Relaxed structures: Pm-3m LaSn3(100) on P4/mmm NbRu(101)

2 cells of LaSn3(100) on 3 of NbRu(101), with [010] along [10-1]; the film is strained by −4.7% and −4.7% in the plane and +5.2% along its normal. The learned potential PET-MAD placed the film on the substrate, for up to three pairs of terminations. DFT then relaxed up to 6 Å on each side of the interface, with the rest of the substrate held and the rest of the film rigid, and the same atoms of each slab alone.

The interface (6 La, 18 Nb, 18 Ru and 18 Sn atoms), relaxed in r2SCAN+rVV10:
60
Lattice="0 4.559 0 -9.1159 0 0 0 0 40.32" pbc="T T F"
Nb -6.076 3.106 7.127
Nb -3.038 3.106 7.127
Nb 0.001 3.106 7.127
Ru -7.59 0.832 7.359
Ru -4.551 0.832 7.359
Ru -1.513 0.832 7.359
Ru -7.598 3.11 9.343
Ru -4.559 3.11 9.343
Ru -1.52 3.11 9.343
Nb -9.114 0.823 9.431
Nb -6.075 0.823 9.431
Nb -3.036 0.823 9.431
Ru -7.597 0.763 11.675
Ru -4.558 0.763 11.675
Ru -1.519 0.763 11.675
Nb -6.077 3.042 11.675
Nb -3.039 3.042 11.675
Nb 0 3.042 11.675
Nb -6.071 0.193 13.808
Nb -3.039 0.186 13.792
Nb -0.007 0.193 13.809
Ru -7.597 2.431 14.063
Ru -4.561 2.449 14.072
Ru -1.518 2.448 14.072
Ru -7.598 0.15 16.168
Ru -4.543 0.131 16.218
Ru -1.536 0.132 16.218
Nb -9.101 2.449 16.18
Nb -6.094 2.446 16.182
Nb -3.04 2.394 16.151
Ru -4.539 2.373 18.326
Ru -1.539 2.384 18.326
Ru -7.599 2.668 18.346
Nb -9.086 0.266 18.432
Nb -6.108 0.259 18.432
Nb -3.042 0.033 18.485
Sn -7.581 1.371 20.83
Sn -3.022 1.579 20.794
Sn -5.295 3.533 20.819
Sn -0.736 3.519 20.817
La -7.574 3.599 23.353
La -3.017 3.621 23.369
Sn -5.3 1.334 23.766
Sn -0.734 1.333 23.767
Sn -7.574 1.354 26.032
Sn -3.016 1.354 26.032
Sn -5.295 3.633 26.032
Sn -0.738 3.633 26.032
Sn -5.295 1.354 28.547
Sn -0.738 1.354 28.547
La -7.574 3.633 28.547
La -3.016 3.633 28.547
Sn -7.574 1.357 30.978
Sn -3.016 1.357 30.978
Sn -5.298 3.64 30.979
Sn -0.74 3.64 30.979
Sn -5.314 1.343 33.376
Sn -0.756 1.343 33.376
La -7.59 3.626 33.362
La -3.032 3.626 33.362

The strained slab of Pm-3m LaSn3(100) alone (6 La and 18 Sn atoms), relaxed in r2SCAN+rVV10:
24
Lattice="0 4.559 0 -9.1159 0 0 0 0 25.92" pbc="T T F"
Sn -7.572 1.489 6.723
Sn -3.014 1.489 6.723
Sn -5.293 3.762 6.722
Sn -0.735 3.762 6.722
Sn -5.297 1.472 9.036
Sn -0.739 1.472 9.036
La -7.575 3.754 9.582
La -3.017 3.754 9.582
Sn -7.575 1.474 11.959
Sn -3.017 1.474 11.959
Sn -5.296 3.753 11.959
Sn -0.738 3.753 11.959
Sn -5.296 1.474 14.475
Sn -0.738 1.474 14.475
La -7.575 3.753 14.475
La -3.017 3.753 14.475
Sn -7.575 1.477 16.906
Sn -3.017 1.477 16.906
Sn -5.299 3.76 16.907
Sn -0.741 3.76 16.907
Sn -5.314 1.463 19.304
Sn -0.756 1.463 19.304
La -7.59 3.746 19.29
La -3.033 3.746 19.29

The interface (6 La, 18 Nb, 18 Ru and 18 Sn atoms), relaxed in r2SCAN+rVV10:
60
Lattice="0 4.559 0 -9.1159 0 0 0 0 40.32" pbc="T T F"
Nb -6.076 3.106 6.738
Nb -3.038 3.106 6.738
Nb 0.001 3.106 6.738
Ru -7.59 0.832 6.971
Ru -4.551 0.832 6.971
Ru -1.513 0.832 6.971
Nb -9.114 0.823 9.042
Nb -6.075 0.823 9.042
Nb -3.036 0.823 9.042
Ru -7.598 3.11 8.954
Ru -4.559 3.11 8.954
Ru -1.52 3.11 8.954
Ru -7.597 0.763 11.287
Ru -4.558 0.763 11.287
Ru -1.519 0.763 11.287
Nb -6.077 3.042 11.287
Nb -3.039 3.042 11.287
Nb 0 3.042 11.287
Nb -6.076 0.172 13.422
Nb -3.043 0.172 13.423
Nb -0.001 0.174 13.396
Ru -7.594 2.427 13.678
Ru -4.559 2.439 13.688
Ru -1.524 2.427 13.678
Ru -7.621 0.118 15.79
Ru -4.56 0.119 15.845
Ru -1.499 0.118 15.791
Nb -6.079 2.4 15.776
Nb -3.04 2.4 15.776
Nb -0.002 2.405 15.768
Ru -7.619 2.412 17.858
Ru -1.502 2.412 17.859
Nb -6.183 0.128 18.004
Nb -2.938 0.128 18.005
Ru -4.56 2.409 17.988
Nb -0.003 0.127 18.283
Sn -4.562 0.128 20.341
La -6.845 2.409 20.736
La -2.28 2.409 20.736
Sn -0.004 0.131 21.191
Sn -4.563 2.413 23.196
Sn -6.758 0.135 23.3
Sn -2.369 0.135 23.3
Sn -0.005 2.413 23.35
Sn -4.564 0.136 25.801
Sn -0.006 0.136 25.801
La -6.843 2.416 25.801
La -2.285 2.416 25.801
Sn -6.843 0.136 28.316
Sn -2.285 0.136 28.316
Sn -4.564 2.416 28.316
Sn -0.006 2.416 28.316
La -6.843 2.414 30.699
La -2.285 2.414 30.699
Sn -4.561 0.137 31.528
Sn -0.003 0.137 31.528
Sn -6.84 0.152 33.661
Sn -2.282 0.152 33.661
Sn -4.558 2.424 33.668
Sn 0.001 2.424 33.668

The strained slab of Pm-3m LaSn3(100) alone (6 La and 18 Sn atoms), relaxed in r2SCAN+rVV10:
24
Lattice="0 4.559 0 -9.1159 0 0 0 0 26.88" pbc="T T F"
Sn -4.565 0.176 7.079
Sn -0.007 0.176 7.069
La -6.849 2.456 7.349
La -2.28 2.456 7.352
Sn -6.84 0.176 9.683
Sn -2.288 0.176 9.685
Sn -4.564 2.456 9.679
Sn -0.006 2.456 9.69
Sn -4.563 0.177 12.157
Sn -0.005 0.177 12.157
La -6.842 2.456 12.157
La -2.284 2.456 12.157
Sn -6.842 0.177 14.672
Sn -2.284 0.177 14.672
Sn -4.563 2.456 14.672
Sn -0.005 2.456 14.672
La -6.842 2.455 17.055
La -2.284 2.455 17.055
Sn -4.56 0.177 17.884
Sn -0.002 0.177 17.884
Sn -6.84 0.193 20.016
Sn -2.282 0.193 20.016
Sn -9.115 2.464 20.024
Sn -4.557 2.464 20.024
